Relaxed structures from a DFT study of these cases:
- solid Ru(C11H17)(C7H5F6) (C11H17 has SMILES CCc1c(C)c(C)[c-](C)c1C, C7H5F6 has SMILES C=C(C=C([CH2-])C(F)(F)F)C(F)(F)F); molecular crystal, 2 formula units per primitive cell
- gaseous Ru(C11H17)(C7H5F6) (C11H17 has SMILES CCc1c(C)c(C)[c-](C)c1C, C7H5F6 has SMILES C=C(C=C([CH2-])C(F)(F)F)C(F)(F)F); 2 formula units per primitive cell

They can include metastable forms, forms that only their symmetry keeps from distorting, and reference structures, such as a clean host or a free molecule. Many lattices were held, and may come from another functional.

The crystal (Ru(C11H17)(C7H5F6)), relaxed in rev-vdW-DF2 with the lattice free:
{"group": "P2_1", "cell": {"a": 8.603, "b": 13.348, "c": 8.658, "beta": 119.75}, "sites": [["C", "2a", 0.0329, 0.3732, 0.1548], ["C", "2a", 0.0529, 0.3852, 0.9994], ["C", "2a", 0.0535, 0.6173, 0.1826], ["C", "2a", 0.1206, 0.1232, 0.8326], ["C", "2a", 0.1231, 0.8731, 0.1549], ["C", "2a", 0.1297, 0.1172, 0.1828], ["C", "2a", 0.1397, 0.1136, 0.6698], ["C", "2a", 0.1521, 0.8509, 0.9037], ["C", "2a", 0.1618, 0.8733, 0.3433], ["C", "2a", 0.1838, 0.3735, 0.3426], ["C", "2a", 0.227, 0.8247, 0.7858], ["C", "2a", 0.2273, 0.3919, 0.9983], ["C", "2a", 0.2482, 0.8508, 0.0945], ["C", "2a", 0.2826, 0.132, 0.9995], ["C", "2a", 0.2881, 0.123, 0.1668], ["C", "2a", 0.2997, 0.4974, 0.0028], ["C", "2a", 0.4412, 0.8243, 0.2108], ["C", "2a", 0.4702, 0.1132, 0.3291], ["F", "2a", 0.0033, 0.0606, 0.5358], ["F", "2a", 0.1371, 0.207, 0.5995], ["F", "2a", 0.2959, 0.0695, 0.6998], ["F", "2a", 0.4041, 0.5692, 0.7019], ["F", "2a", 0.4618, 0.7065, 0.6003], ["F", "2a", 0.4683, 0.06, 0.4632], ["H", "2a", 0.0265, 0.1746, 0.1224], ["H", "2a", 0.0666, 0.9213, 0.3589], ["H", "2a", 0.096, 0.6746, 0.1216], ["H", "2a", 0.1422, 0.4014, 0.4361], ["H", "2a", 0.15, 0.7967, 0.3844], ["H", "2a", 0.1514, 0.0915, 0.3121], ["H", "2a", 0.1522, 0.8613, 0.6555], ["H", "2a", 0.1613, 0.5917, 0.3117], ["H", "2a", 0.2041, 0.5414, 0.8865], ["H", "2a", 0.2103, 0.3522, 0.8789], ["H", "2a", 0.2183, 0.7429, 0.7614], ["H", "2a", 0.2356, 0.2967, 0.3841], ["H", "2a", 0.295, 0.4206, 0.3565], ["H", "2a", 0.2979, 0.9001, 0.436], ["H", "2a", 0.3235, 0.538, 0.1233], ["H", "2a", 0.3287, 0.3487, 0.1133], ["H", "2a", 0.3686, 0.8464, 0.8448], ["H", "2a", 0.4095, 0.1303, 0.9992], ["H", "2a", 0.4271, 0.4932, 0.0019], ["H", "2a", 0.4565, 0.7426, 0.2359], ["H", "2a", 0.4777, 0.3453, 0.8502], ["H", "2a", 0.4983, 0.8615, 0.3409], ["Ru", "2a", 0.1195, 0.0038, 0.9998]]}

A free molecule (18 C, 6 F, 22 H and 1 Ru atoms), relaxed in rev-vdW-DF2:
47
pbc="F F F"
H 2.934 -3.551 0.421
H 1.329 -3.006 0.986
H 2.694 -1.878 0.998
H -2.695 1.466 -1.643
H -3.138 -0.25 -1.532
H -2.558 0.419 -3.073
H -0.918 2.936 -1.628
H 0.849 3.048 -1.498
H 0.099 2.617 -3.051
H -1.279 -2.915 -2.334
H -2.337 -2.318 -1.035
H -0.857 -3.217 -0.634
H 3.126 0.73 -2.296
H 2.725 1.869 -0.992
H 3.327 0.244 -0.598
H 2.809 -2.001 -1.526
H 1.454 -3.122 -1.538
H 2.364 0.817 1.711
H 1.368 -0.232 2.821
H -1.263 -2.184 1.68
H -0.057 -1.41 2.809
H -1.735 2.078 1.907
F -0.202 3.713 1.128
F 1.905 3.101 1.047
F 0.972 3.575 2.975
F -3.621 0.885 1.099
F -3.413 -1.298 1.002
F -3.724 -0.31 2.935
C 2.232 -2.703 0.436
C -2.423 0.455 -1.978
C 0.027 2.482 -1.957
C -1.288 -2.474 -1.321
C 2.685 0.812 -1.287
C 0.749 2.962 1.767
C -3.067 -0.195 1.735
C 1.881 -2.263 -0.99
C 1.362 0.496 2.01
C -0.763 -1.261 1.991
C -1.045 1.242 2.03
C 0.355 1.522 1.969
C -1.581 -0.08 1.953
C -1.012 0.114 -1.618
C 0.094 1.029 -1.608
C -0.508 -1.198 -1.304
C 1.285 0.285 -1.289
C 0.923 -1.105 -1.111
Ru -0.064 0.073 0.433

A free molecule (18 C, 6 F, 22 H and 1 Ru atoms), relaxed in rev-vdW-DF2:
47
pbc="F F F"
H -2.891 0.057 -4.202
H -3.402 0.76 -2.647
H -3.209 -1 -2.804
H -0.623 -1.497 2.99
H -0.567 -2.836 1.826
H -2.135 -2.194 2.365
H -0.873 0.782 3.194
H -1.129 2.284 2.282
H -2.511 1.235 2.67
H -2.026 -3.031 -1.133
H -0.437 -3.326 -0.393
H -0.543 -2.625 -2.023
H -2.653 2.673 -0.624
H -1.15 3.17 0.186
H -1.134 2.758 -1.543
H -0.717 -0.685 -3.175
H -0.908 1.058 -3.019
H 1.384 2.622 -1.057
H 2.582 1.362 -1.606
H 1.896 -2.037 -1.472
H 2.784 -0.472 -1.769
H 2.702 0.104 2.162
F 1.722 2.164 2.812
F 1.123 3.509 1.182
F 3.245 3.264 1.679
F 2.202 -2.2 2.423
F 1.874 -3.336 0.572
F 3.903 -2.731 1.145
C -2.789 -0.029 -3.109
C -1.101 -1.914 2.093
C -1.447 1.236 2.374
C -1.004 -2.628 -1.024
C -1.565 2.488 -0.568
C 2.06 2.582 1.551
C 2.597 -2.308 1.115
C -1.319 0.094 -2.678
C 1.88 1.674 -0.832
C 2.18 -1.058 -1.076
C 2.562 0.185 1.083
C 2.196 1.46 0.554
C 2.469 -1.027 0.333
C -1.109 -0.932 0.965
C -1.265 0.488 1.091
C -1.047 -1.253 -0.438
C -1.301 1.055 -0.232
C -1.164 -0.022 -1.192
Ru 0.656 0.075 -0.032

A free molecule (18 C, 6 F, 22 H and 1 Ru atoms), relaxed in rev-vdW-DF2:
47
pbc="F F F"
H -3.122 2.999 -2.685
H -1.38 3.336 -2.528
H -2.436 3.441 -1.102
H 1.922 0.68 2.672
H 0.228 0.803 3.195
H 1.151 2.277 2.815
H 3.316 0.684 0.844
H 3.334 0.676 -0.93
H 3.222 2.217 -0.052
H -2.183 2.559 1.619
H -1.937 1.012 2.46
H -2.947 1.077 1.003
H 1.288 2.214 -2.957
H 1.984 0.59 -2.783
H 0.313 0.779 -3.357
H -2.88 0.948 -1.258
H -1.827 0.841 -2.667
H 1.795 -1.866 -1.988
H 0.252 -2.83 -1.861
H -2.636 -1.557 -0.441
H -1.48 -2.699 -1.267
H 0.665 -2.638 2.087
F 2.958 -1.864 1.69
F 3.591 -1.881 -0.414
F 3.156 -3.766 0.618
F -1.276 -1.579 3.156
F -3.073 -1.468 1.9
F -2.283 -3.42 2.516
C -2.247 2.877 -2.029
C 0.981 1.227 2.516
C 2.893 1.162 -0.049
C -2.035 1.474 1.468
C 1.062 1.176 -2.657
C 2.737 -2.466 0.475
C -1.917 -2.165 2.092
C -1.987 1.393 -1.727
C 0.964 -2.182 -1.351
C -1.636 -1.998 -0.448
C 0.316 -2.536 1.057
C 1.3 -2.419 0.025
C -1.072 -2.259 0.847
C 0.536 1.146 1.089
C 1.399 1.094 -0.065
C -0.826 1.234 0.619
C 0.569 1.134 -1.246
C -0.801 1.217 -0.827
Ru 0.05 -0.674 -0.075
